Relaxed structures: P6/mmm TaB2(0001) on I4/mcm Zr2Si(101)

7 cells of TaB2(0001) on 2 of Zr2Si(101), with [1-100] along [1-1-1]; the film is strained by +0.7% and −3.3% in the plane and +1.3% along its normal. The learned potential PET-MAD placed the film on the substrate, for up to three pairs of terminations. DFT then relaxed up to 6 Å on each side of the interface, with the rest of the substrate held and the rest of the film rigid, and the same atoms of each slab alone.

The interface (56 B, 12 Si, 28 Ta and 24 Zr atoms), relaxed in r2SCAN+rVV10:
120
Lattice="5.3747 0 0 2.5972 10.4308 0 0 0 38.4" pbc="T T F"
Zr 5.77 3.161 6.943
Zr 7.068 8.377 6.943
Si 0.421 0.385 7.155
Si 1.72 5.601 7.155
Zr 3.122 1.077 7.64
Zr 4.421 6.293 7.64
Zr 3.167 3.783 8.845
Zr 4.465 8.998 8.845
Si 5.851 4.581 9.263
Si 7.15 9.796 9.263
Zr 0.58 1.792 9.623
Zr 1.879 7.008 9.623
Zr 3.154 1.128 10.937
Zr 4.452 6.343 10.937
Si 4.547 3.555 11.318
Si 5.845 8.771 11.318
Zr 1.858 4.331 11.704
Zr 3.156 9.546 11.704
Zr 0.546 1.752 12.994
Zr 1.828 6.968 12.999
Si 3.233 2.518 13.392
Si 4.527 7.729 13.405
Zr 4.639 4.935 13.769
Zr 5.952 10.137 13.752
Zr 1.803 4.335 15.093
Zr 3.141 9.549 15.075
Si 2 1.482 15.34
Si 3.258 6.745 15.343
Zr 4.651 2.276 15.826
Zr 5.916 7.472 15.891
Zr 4.293 4.948 17.253
Zr 5.936 10.202 17.252
Zr 1.972 2.817 17.601
Si 0.606 0.51 17.717
Zr 3.227 8.157 17.662
Si 1.589 5.583 17.879
Ta 5.114 2.384 19.691
Ta 2.426 0.924 19.881
Ta 5.179 8.36 19.867
Ta 2.517 3.966 19.998
Ta 5.235 5.4 19.973
Ta 2.499 6.861 20.023
Ta 7.771 9.852 19.969
B 0.703 0.941 21.5
B 4.295 0.936 21.473
B 1.593 2.41 21.492
B 3.402 2.408 21.489
B 4.306 3.885 21.514
B 6.072 3.878 21.514
B 4.276 6.899 21.548
B 6.054 6.892 21.548
B 3.364 8.381 21.548
B 6.92 8.38 21.542
B 4.222 9.864 21.501
B 6.002 9.87 21.515
B 1.585 5.393 21.582
B 3.405 5.388 21.567
Ta 2.513 0.929 23.201
Ta 5.191 2.407 23.219
Ta 2.491 3.892 23.218
Ta 5.172 5.393 23.221
Ta 2.475 6.882 23.229
Ta 5.143 8.381 23.233
Ta 7.809 9.871 23.218
B 0.726 0.923 24.872
B 4.311 0.925 24.872
B 1.611 2.415 24.872
B 3.401 2.413 24.872
B 4.285 3.905 24.872
B 6.075 3.903 24.872
B 1.585 5.395 24.872
B 3.375 5.393 24.872
B 4.259 6.885 24.872
B 6.049 6.883 24.872
B 3.349 8.373 24.872
B 6.934 8.376 24.872
B 4.234 9.866 24.872
B 6.024 9.863 24.872
Ta 2.518 0.924 26.549
Ta 5.193 2.414 26.549
Ta 2.493 3.904 26.549
Ta 5.167 5.394 26.549
Ta 2.467 6.884 26.549
Ta 5.141 8.374 26.549
Ta 7.816 9.864 26.549
B 0.726 0.922 28.213
B 4.309 0.924 28.214
B 1.609 2.414 28.214
B 3.401 2.413 28.213
B 4.284 3.904 28.214
B 6.075 3.903 28.213
B 1.584 5.394 28.214
B 3.375 5.393 28.213
B 4.258 6.884 28.214
B 6.05 6.883 28.213
B 3.349 8.373 28.213
B 6.932 8.374 28.214
B 4.232 9.864 28.214
B 6.024 9.863 28.213
Ta 2.519 0.921 29.876
Ta 5.193 2.411 29.876
Ta 2.493 3.901 29.876
Ta 5.167 5.392 29.876
Ta 2.467 6.882 29.876
Ta 5.142 8.372 29.876
Ta 7.816 9.862 29.876
B 0.731 0.921 31.526
B 4.31 0.922 31.527
B 1.61 2.412 31.527
B 3.405 2.411 31.526
B 4.284 3.902 31.527
B 6.08 3.901 31.526
B 1.584 5.392 31.527
B 3.379 5.391 31.526
B 4.258 6.882 31.527
B 6.054 6.881 31.526
B 3.354 8.371 31.526
B 6.933 8.372 31.527
B 4.233 9.862 31.527
B 6.028 9.862 31.526

The slab of I4/mcm Zr2Si(101) alone (12 Si and 24 Zr atoms), relaxed in r2SCAN+rVV10:
36
Lattice="5.3747 0 0 2.5972 10.4308 0 0 0 24" pbc="T T F"
Zr 5.77 3.161 6.596
Zr 7.068 8.377 6.596
Si 0.421 0.385 6.809
Si 1.72 5.601 6.809
Zr 3.122 1.077 7.294
Zr 4.421 6.293 7.294
Zr 3.167 3.783 8.499
Zr 4.465 8.998 8.499
Si 5.851 4.581 8.916
Si 7.15 9.796 8.916
Zr 0.58 1.792 9.276
Zr 1.879 7.008 9.276
Zr 3.154 1.128 10.591
Zr 4.452 6.343 10.591
Si 4.547 3.555 10.971
Si 5.845 8.771 10.971
Zr 1.858 4.331 11.357
Zr 3.156 9.546 11.357
Zr 0.562 1.757 12.649
Zr 1.861 6.973 12.649
Si 3.247 2.52 13.04
Si 4.545 7.736 13.04
Zr 4.642 4.952 13.419
Zr 5.94 10.167 13.419
Zr 1.827 4.269 14.732
Zr 3.126 9.485 14.732
Si 1.925 1.483 15.092
Si 3.223 6.698 15.092
Zr 4.608 2.297 15.522
Zr 5.907 7.512 15.522
Zr 4.653 4.991 16.713
Zr 5.951 10.207 16.713
Si 0.673 0.479 17.182
Si 1.971 5.694 17.182
Zr 2.054 2.9 17.421
Zr 3.352 8.115 17.421

The strained slab of P6/mmm TaB2(0001) alone (56 B and 28 Ta atoms), relaxed in r2SCAN+rVV10:
84
Lattice="5.3747 0 0 2.5972 10.4308 0 0 0 25.6" pbc="T T F"
Ta 2.538 0.912 7.043
Ta 5.213 2.402 7.043
Ta 2.513 3.892 7.043
Ta 5.187 5.382 7.043
Ta 2.487 6.872 7.043
Ta 5.161 8.362 7.043
Ta 2.461 9.852 7.043
B 0.75 0.912 8.576
B 4.326 0.912 8.576
B 1.626 2.402 8.576
B 3.425 2.402 8.576
B 4.301 3.892 8.576
B 6.099 3.892 8.576
B 1.6 5.382 8.576
B 3.399 5.382 8.576
B 4.275 6.872 8.576
B 6.074 6.872 8.576
B 3.373 8.362 8.576
B 6.949 8.362 8.576
B 4.249 9.852 8.576
B 6.048 9.852 8.576
Ta 2.538 0.912 10.252
Ta 5.213 2.402 10.252
Ta 2.513 3.892 10.252
Ta 5.187 5.382 10.252
Ta 2.487 6.872 10.252
Ta 5.161 8.362 10.252
Ta 2.461 9.852 10.252
B 0.746 0.911 11.927
B 4.331 0.913 11.927
B 1.631 2.403 11.927
B 3.421 2.401 11.927
B 4.305 3.893 11.927
B 6.095 3.891 11.927
B 1.605 5.383 11.927
B 3.395 5.381 11.927
B 4.279 6.873 11.927
B 6.069 6.871 11.927
B 3.369 8.361 11.927
B 6.954 8.364 11.927
B 4.253 9.854 11.927
B 6.044 9.851 11.927
Ta 2.538 0.912 13.604
Ta 5.213 2.402 13.604
Ta 2.513 3.892 13.604
Ta 5.187 5.382 13.604
Ta 2.487 6.872 13.604
Ta 5.161 8.362 13.604
Ta 2.461 9.852 13.604
B 0.746 0.91 15.268
B 4.329 0.912 15.268
B 1.629 2.402 15.268
B 3.421 2.4 15.268
B 4.304 3.892 15.268
B 6.095 3.891 15.268
B 1.603 5.382 15.268
B 3.395 5.381 15.268
B 4.278 6.872 15.268
B 6.069 6.871 15.268
B 3.369 8.361 15.268
B 6.952 8.362 15.268
B 4.252 9.852 15.268
B 6.044 9.851 15.268
Ta 2.539 0.909 16.931
Ta 5.213 2.399 16.931
Ta 2.513 3.889 16.931
Ta 5.187 5.38 16.931
Ta 2.487 6.87 16.931
Ta 5.162 8.36 16.931
Ta 2.461 9.85 16.931
B 0.751 0.909 18.58
B 4.33 0.91 18.582
B 1.629 2.4 18.582
B 3.425 2.399 18.58
B 4.304 3.89 18.582
B 6.1 3.889 18.58
B 1.604 5.38 18.582
B 3.399 5.379 18.58
B 4.278 6.87 18.582
B 6.074 6.869 18.58
B 3.374 8.359 18.58
B 6.953 8.36 18.582
B 6.048 9.85 18.58
B 4.253 9.85 18.582

The interface (56 B, 12 Si, 28 Ta and 24 Zr atoms), relaxed in r2SCAN+rVV10:
120
Lattice="5.3747 0 0 2.5972 10.4308 0 0 0 38.4" pbc="T T F"
Zr 5.77 3.161 7.119
Zr 7.068 8.377 7.119
Si 0.421 0.385 7.331
Si 1.72 5.601 7.331
Zr 3.122 1.077 7.816
Zr 4.421 6.293 7.816
Zr 3.167 3.783 9.021
Zr 4.465 8.998 9.021
Si 5.851 4.581 9.438
Si 7.15 9.796 9.438
Zr 0.58 1.792 9.798
Zr 1.879 7.008 9.798
Zr 3.154 1.128 11.113
Zr 4.452 6.343 11.113
Si 4.547 3.555 11.493
Si 5.845 8.771 11.493
Zr 1.858 4.331 11.879
Zr 3.156 9.546 11.879
Zr 0.567 1.754 13.197
Zr 1.838 6.969 13.188
Si 3.261 2.523 13.543
Si 4.525 7.737 13.548
Zr 5.936 10.155 13.939
Zr 4.634 4.95 13.97
Zr 1.841 4.292 15.247
Zr 3.142 9.518 15.191
Si 1.998 1.481 15.63
Si 3.205 6.747 15.649
Zr 4.677 2.328 15.936
Zr 5.865 7.548 15.947
Si 0.525 0.559 17.495
Zr 4.571 5.045 17.451
Si 1.816 5.742 17.655
Zr 5.705 10.136 17.727
Zr 2.504 2.805 18.014
Zr 2.945 8.291 17.979
B 3.769 1.14 19.621
B 4.635 2.644 19.619
B 4.68 8.5 19.61
B 6.436 8.503 19.607
B 3.732 10.023 19.628
B 7.316 10.047 19.604
B 1.959 1.109 19.657
B 3.711 4.117 19.721
B 6.368 5.527 19.669
B 1.952 6.981 19.704
B 3.778 6.987 19.726
B 1.014 2.614 19.788
B 4.634 5.546 19.82
B 1.924 4.103 19.868
Ta 2.836 8.553 21.345
Ta 5.499 10.029 21.347
Ta 5.551 1.094 21.375
Ta 2.864 2.58 21.398
Ta 5.54 7.076 21.389
Ta 5.527 4.067 21.452
Ta 2.852 5.576 21.467
B 1.985 1.083 23.031
B 3.774 1.084 23.031
B 1.942 7.075 23.049
B 3.737 7.075 23.046
B 4.617 8.557 23.029
B 6.413 8.553 23.028
B 3.703 10.032 23.018
B 7.289 10.032 23.026
B 1.079 2.571 23.053
B 4.656 2.569 23.052
B 1.955 4.066 23.067
B 3.747 4.067 23.058
B 4.635 5.574 23.061
B 6.428 5.573 23.051
Ta 5.571 1.094 24.718
Ta 2.871 2.584 24.718
Ta 5.546 4.074 24.718
Ta 2.845 5.564 24.718
Ta 5.52 7.054 24.718
Ta 2.82 8.544 24.718
Ta 5.494 10.034 24.718
B 1.989 1.095 26.395
B 3.779 1.093 26.396
B 1.079 2.583 26.396
B 4.664 2.585 26.395
B 1.963 4.075 26.395
B 3.753 4.073 26.396
B 4.638 5.566 26.395
B 6.428 5.563 26.396
B 1.938 7.056 26.395
B 3.728 7.053 26.396
B 4.612 8.546 26.395
B 6.402 8.543 26.396
B 3.702 10.033 26.396
B 7.287 10.036 26.395
Ta 5.571 1.092 28.081
Ta 2.871 2.582 28.081
Ta 5.545 4.073 28.081
Ta 2.845 5.563 28.081
Ta 5.52 7.053 28.081
Ta 2.819 8.543 28.081
Ta 5.494 10.033 28.081
B 1.988 1.093 29.739
B 3.777 1.093 29.739
B 1.077 2.583 29.739
B 4.662 2.583 29.739
B 1.962 4.073 29.739
B 3.751 4.073 29.739
B 4.636 5.563 29.739
B 6.426 5.563 29.739
B 1.936 7.053 29.739
B 3.725 7.053 29.739
B 4.611 8.544 29.739
B 6.4 8.543 29.739
B 3.7 10.034 29.739
B 7.285 10.034 29.739
Ta 5.571 1.093 31.303
Ta 2.87 2.584 31.303
Ta 5.545 4.074 31.303
Ta 2.845 5.564 31.303
Ta 5.519 7.054 31.303
Ta 2.819 8.544 31.303
Ta 5.493 10.034 31.303

The strained slab of P6/mmm TaB2(0001) alone (56 B and 28 Ta atoms), relaxed in r2SCAN+rVV10:
84
Lattice="5.3747 0 0 2.5972 10.4308 0 0 0 25.6" pbc="T T F"
B 1.995 1.086 7.029
B 3.789 1.084 7.03
B 1.089 2.574 7.03
B 4.669 2.576 7.029
B 1.969 4.066 7.029
B 3.763 4.065 7.03
B 4.643 5.556 7.029
B 6.438 5.555 7.03
B 1.943 7.046 7.029
B 3.737 7.045 7.03
B 4.617 8.537 7.029
B 6.412 8.535 7.03
B 3.712 10.025 7.03
B 7.292 10.027 7.029
Ta 5.579 1.085 8.697
Ta 2.879 2.575 8.697
Ta 5.553 4.065 8.697
Ta 2.853 5.555 8.697
Ta 5.528 7.046 8.697
Ta 2.827 8.536 8.697
Ta 5.502 10.026 8.697
B 1.993 1.087 10.325
B 3.791 1.084 10.325
B 1.09 2.574 10.325
B 4.667 2.577 10.325
B 1.967 4.067 10.325
B 3.765 4.064 10.325
B 4.642 5.557 10.325
B 6.439 5.554 10.325
B 1.941 7.047 10.325
B 3.739 7.044 10.325
B 4.616 8.537 10.325
B 6.414 8.534 10.325
B 3.713 10.024 10.325
B 7.29 10.027 10.325
Ta 5.579 1.085 11.996
Ta 2.879 2.575 11.996
Ta 5.553 4.065 11.996
Ta 2.853 5.555 11.996
Ta 5.528 7.046 11.996
Ta 2.827 8.536 11.996
Ta 5.502 10.026 11.996
B 1.997 1.086 13.673
B 3.787 1.084 13.673
B 1.087 2.574 13.673
B 4.671 2.576 13.673
B 1.971 4.067 13.673
B 3.761 4.064 13.673
B 4.646 5.557 13.673
B 6.436 5.554 13.673
B 1.945 7.047 13.673
B 3.735 7.045 13.673
B 4.62 8.537 13.673
B 6.41 8.535 13.673
B 3.71 10.025 13.673
B 7.294 10.027 13.673
Ta 5.579 1.084 15.359
Ta 2.879 2.574 15.359
Ta 5.553 4.064 15.359
Ta 2.853 5.554 15.359
Ta 5.527 7.044 15.359
Ta 2.827 8.534 15.359
Ta 5.502 10.024 15.359
B 1.995 1.084 17.017
B 3.785 1.084 17.017
B 1.084 2.574 17.017
B 4.67 2.575 17.017
B 1.97 4.065 17.017
B 3.759 4.064 17.017
B 4.644 5.555 17.017
B 6.433 5.554 17.017
B 1.944 7.045 17.017
B 3.733 7.045 17.017
B 4.618 8.535 17.017
B 6.408 8.535 17.017
B 3.707 10.025 17.017
B 7.293 10.025 17.017
Ta 5.578 1.085 18.58
Ta 2.878 2.575 18.58
Ta 5.552 4.065 18.58
Ta 2.852 5.555 18.58
Ta 5.527 7.045 18.58
Ta 2.826 8.535 18.58
Ta 5.501 10.025 18.58
